Relaxed structures from a DFT study of the aqueous equilibrium [Hf(OH)4(H2O)2] + HSO3⁻ + H⁺ ⇌ [Hf(SO3)(OH)2(H2O)3] + H2O; ligand, in any protonation state: sulfite

They can include metastable forms and fragments. Learned potentials proposed many of the starting structures.

A dissolved species (8 H, 1 Hf, 8 O and 1 S atoms, singlet), relaxed in B3LYP-D4 in a continuum of water:
18
pbc="F F F"
Hf -0.078 0.226 0.304
O -0.096 -1.916 0.769
S 1.439 -2.27 0.56
O 1.874 -0.771 0.258
O 1.996 -2.636 1.888
O -2.212 -0.542 0.23
O 1.517 1.749 -0.269
O -0.059 0.729 2.238
O -0.05 -0.441 -1.925
O -1.086 1.904 -0.287
H 0.291 0.155 2.934
H 1.224 2.508 -0.8
H -2.32 -1.507 0.187
H -0.666 0 -2.532
H -2.038 2.026 -0.174
H 2.357 1.436 -0.641
H 0.797 -0.5 -2.395
H -2.889 -0.149 -0.345

A dissolved species (8 H, 1 Hf, 8 O and 1 S atoms, singlet), relaxed in B3LYP-D4 in a continuum of water:
18
pbc="F F F"
Hf 0.188 0.326 -0.802
O -0.646 -1.205 2.564
S -0.932 -2.097 1.396
O -1.08 -1.164 0.166
O 0.476 -2.838 1.059
O -0.259 -0.175 -2.679
O 1.66 -1.029 -0.347
O 1.335 1.904 -1.151
O -1.74 1.564 -0.79
O 0.121 1.075 1.377
H -0.103 0.34 2.008
H 1.082 -2.189 0.541
H -0.799 -0.909 -3.001
H 2.565 -0.747 -0.149
H 1.815 2.553 -0.622
H -2.478 1.266 -1.347
H -2.126 1.816 0.066
H 0.92 1.511 1.712

A dissolved species (10 H, 1 Hf, 9 O and 1 S atoms, singlet), relaxed in B3LYP-D4 in a continuum of water:
21
pbc="F F F"
Hf 0.341 -0.256 -0.142
O -0.5 1.523 -1.127
S 0.363 2.678 -0.463
O 1.372 1.721 0.264
O -0.502 3.259 0.622
O 1.9 -0.516 1.574
O 0.01 -2.101 0.665
O 2.009 -0.647 -1.25
O -0.298 -1.184 -2.175
O -0.674 0.699 1.764
O -2.057 -0.48 -0.25
H -1.038 -0.767 -2.647
H 2.86 -0.369 -0.883
H -1.585 0.379 1.863
H 1.589 -1.093 2.29
H -2.434 -1.301 -0.607
H -0.765 -2.63 0.43
H -0.748 1.674 1.626
H 0.464 -1.159 -2.78
H 2.145 0.328 1.989
H -2.452 0.243 -0.764

A dissolved species (6 H, 1 Hf, 7 O and 1 S atoms, singlet), relaxed in B3LYP-D4 in a continuum of water:
15
pbc="F F F"
Hf -0.135 -0.468 0.175
O -2.067 -0.457 -0.718
S -1.767 0.375 -2.059
O -0.207 0.505 -1.766
O -1.931 -0.556 -3.198
O -0.272 1.734 0.799
O -0.807 -0.823 2.007
O 2.026 0.108 0.309
O 0.51 -2.291 -0.261
H -0.169 1.986 1.732
H 0.137 2.439 0.269
H -1.415 -0.344 2.587
H 2.726 -0.555 0.43
H 2.334 0.94 0.705
H 1.037 -2.595 -1.012

A dissolved species with 12 outer waters (32 H, 1 Hf, 20 O and 1 S atoms, singlet), relaxed in B3LYP-D4 in a continuum of water:
54
pbc="F F F"
Hf -0.516 1.055 0.804
O 0.392 -1 1.083
S 1.901 -0.595 1.412
O 1.642 0.946 1.355
O 2.142 -0.959 2.845
O -2.065 -0.395 0.183
O 0.381 3.126 0.689
O -1.055 1.197 2.702
O 0.227 0.828 -1.334
O -2.078 2.263 0.085
H -0.714 0.677 3.462
H 0.366 3.598 -0.209
H -2.15 -1.377 0.391
H -0.307 1.353 -1.979
H -2.053 3.189 0.366
H 1.305 3.137 0.987
H 1.195 0.975 -1.531
H -2.976 -0.056 -0.008
O -0.839 -2.707 2.907
H -0.423 -2.062 2.29
H -0.075 -3.254 3.193
O -4.375 0.972 -0.233
H -3.649 1.648 -0.147
H -4.653 1.01 -1.16
O 0.345 4.313 -1.651
H 1.177 4.072 -2.128
H -0.358 3.815 -2.121
O 1.711 -3.625 3.672
H 1.991 -2.735 3.367
H 2.178 -4.246 3.093
O 0.487 -2.098 -1.466
H 0.154 -1.286 -1.889
H 0.433 -1.859 -0.511
O -1.553 2.481 -2.537
H -2.267 2.311 -3.169
H -1.944 2.415 -1.624
O 2.659 3.552 -2.939
H 2.554 3.504 -3.901
H 2.783 2.621 -2.647
O 0.034 -0.52 4.644
H -0.477 -1.293 4.331
H 0.86 -0.596 4.115
O 2.843 1.058 -1.755
H 3.255 1.236 -0.895
H 3.055 0.108 -1.962
O -2.484 -2.937 0.701
H -2.075 -3.47 -0.022
H -1.94 -3.103 1.503
O 3.144 -1.596 -2.161
H 3.291 -1.888 -3.074
H 2.222 -1.873 -1.944
O -1.252 -4.221 -1.417
H -1.821 -4.237 -2.202
H -0.627 -3.47 -1.565

A dissolved species with 12 outer waters (32 H, 1 Hf, 20 O and 1 S atoms, singlet), relaxed in B3LYP-D4 in a continuum of water:
54
pbc="F F F"
Hf -0.092 -0.27 -0.118
O 0.219 -2.407 0.434
S 1.792 -2.47 0.59
O 2.005 -0.942 0.244
O 2.065 -2.639 2.048
O -2.085 -1.196 0.143
O 1.308 1.268 -0.962
O -0.214 0.467 1.772
O -0.108 -1.104 -2.227
O -1.26 1.279 -0.858
H -0.166 -0.169 2.52
H 0.912 1.926 -1.552
H -2.169 -1.757 0.97
H -0.768 -0.647 -2.8
H -2.061 1.5 -0.363
H 2.21 1.013 -1.308
H 0.758 -1.121 -2.733
H -2.903 -0.613 0.144
O 2.231 -1.163 -3.5
H 2.853 -0.627 -2.958
H 2.206 -0.727 -4.366
O 3.29 3.464 0.626
H 2.698 3.619 -0.125
H 2.738 2.962 1.279
O -2.094 0.56 -3.242
H -1.772 0.959 -2.376
H -1.8 1.167 -3.939
O 5.352 1.941 -0.333
H 5.892 2.513 -0.899
H 4.64 2.529 0.029
O -1.171 -4.714 0.941
H -1.705 -4.975 0.176
H -0.655 -3.929 0.64
O -4.623 1.263 -2.246
H -5.348 0.775 -2.666
H -3.809 0.97 -2.717
O -2.627 1.785 2.102
H -2.451 2.73 1.982
H -1.747 1.344 1.989
O 0.007 -1.629 3.596
H 0.791 -2.028 3.145
H 0.232 -1.578 4.537
O 1.84 2.105 2.498
H 1.461 2.705 3.157
H 1.082 1.535 2.203
O 3.662 0.207 -1.563
H 4.364 0.798 -1.189
H 3.358 -0.363 -0.822
O -2.325 -2.619 2.405
H -1.54 -2.312 2.914
H -2.051 -3.486 2.035
O -4.231 0.337 0.345
H -4.392 0.764 -0.529
H -3.801 1.004 0.928

A dissolved species with 12 outer waters (32 H, 1 Hf, 20 O and 1 S atoms, singlet), relaxed in B3LYP-D4 in a continuum of water:
54
pbc="F F F"
Hf 0.015 0.153 -2.591
O -0.205 -2.139 0.411
S -0.484 -2.842 -0.903
O -0.977 -1.732 -1.863
O 0.964 -3.175 -1.493
O -0.254 -0.358 -4.525
O 1.746 -0.918 -2.247
O 0.722 1.969 -2.778
O -2.117 0.899 -2.548
O -0.082 0.494 -0.332
H -0.09 -0.373 0.139
H 1.409 -2.266 -1.826
H -0.431 -1.257 -4.835
H 2.416 -0.601 -1.6
H 1.043 2.712 -2.22
H -2.765 0.178 -2.771
H -2.408 1.275 -1.677
H 0.668 1.041 0.069
O 2.397 -2.015 1.478
H 1.486 -2.091 1.122
H 2.287 -1.654 2.388
O -1.808 -1.345 2.485
H -1.322 -1.685 1.697
H -2.718 -1.664 2.393
O 1.902 1.85 0.69
H 1.763 1.794 1.675
H 2.617 1.211 0.458
O 1.681 3.918 -1.071
H 0.995 4.536 -0.777
H 1.781 3.27 -0.332
O 2 -0.953 4.007
H 1.156 -1.347 4.353
H 2.669 -1.118 4.689
O 3.472 -0.197 -0.175
H 3.163 -0.898 0.466
H 4.437 -0.274 -0.219
O 1.295 1.645 3.304
H 0.314 1.561 3.231
H 1.594 0.753 3.597
O -1.88 1.377 -5.921
H -1.296 0.753 -5.425
H -2.445 1.763 -5.236
O -2.523 1.733 0.009
H -3.153 1.122 0.422
H -1.649 1.285 0.083
O -0.39 -1.994 4.753
H -0.959 -1.785 3.972
H -0.792 -1.513 5.492
O -3.468 -1.37 -3.062
H -2.698 -1.766 -2.604
H -4.231 -1.567 -2.497
O -1.451 1.346 3.048
H -1.611 0.405 2.801
H -1.786 1.857 2.294

A dissolved species with 12 outer waters (32 H, 1 Hf, 20 O and 1 S atoms, singlet), relaxed in B3LYP-D4 in a continuum of water:
54
pbc="F F F"
Hf 0.896 -0.085 -0.537
O 0.94 -2.163 2.66
S 0.547 -2.941 1.433
O -0.011 -1.884 0.431
O 1.923 -3.359 0.733
O 0.091 -0.448 -2.366
O 2.509 -1.343 -0.6
O 1.77 1.645 -0.981
O -1.006 0.893 0.073
O 1.367 0.337 1.633
H 1.242 -0.436 2.23
H 2.302 -2.548 0.154
H -0.335 -1.299 -2.625
H 3.39 -1.137 -0.995
H 1.852 2.46 -0.432
H -1.655 0.989 -0.67
H -1.514 0.666 0.909
H 1.063 1.163 2.103
O 4.842 -0.69 -1.895
H 5.54 -0.323 -1.332
H 4.444 0.093 -2.36
O -1.298 -2.73 -3.069
H -1.907 -2.513 -3.792
H -1.852 -2.72 -2.254
O -2.285 0.963 -2.307
H -3.005 0.32 -2.4
H -1.461 0.455 -2.513
O 3.527 1.388 -3.064
H 2.936 1.569 -2.291
H 2.909 0.979 -3.713
O -4.332 -0.976 0.792
H -4.938 -1.566 1.264
H -3.732 -1.574 0.284
O -2.445 0.372 2.209
H -2.017 -0.199 2.895
H -3.193 -0.142 1.813
O 1.935 3.855 0.657
H 1.448 3.512 1.443
H 1.402 4.597 0.334
O 1.543 0.155 -4.586
H 1.025 0.779 -5.116
H 0.979 -0.041 -3.792
O -2.51 -2.551 -0.575
H -1.643 -2.302 -0.176
H -2.671 -3.46 -0.278
O 0.643 2.633 2.769
H -0.338 2.796 2.826
H 0.994 2.789 3.659
O -2.03 2.99 2.779
H -2.406 3.236 3.637
H -2.322 2.059 2.621
O -1.125 -1.033 4.129
H -1.63 -1.726 4.58
H -0.395 -1.505 3.669
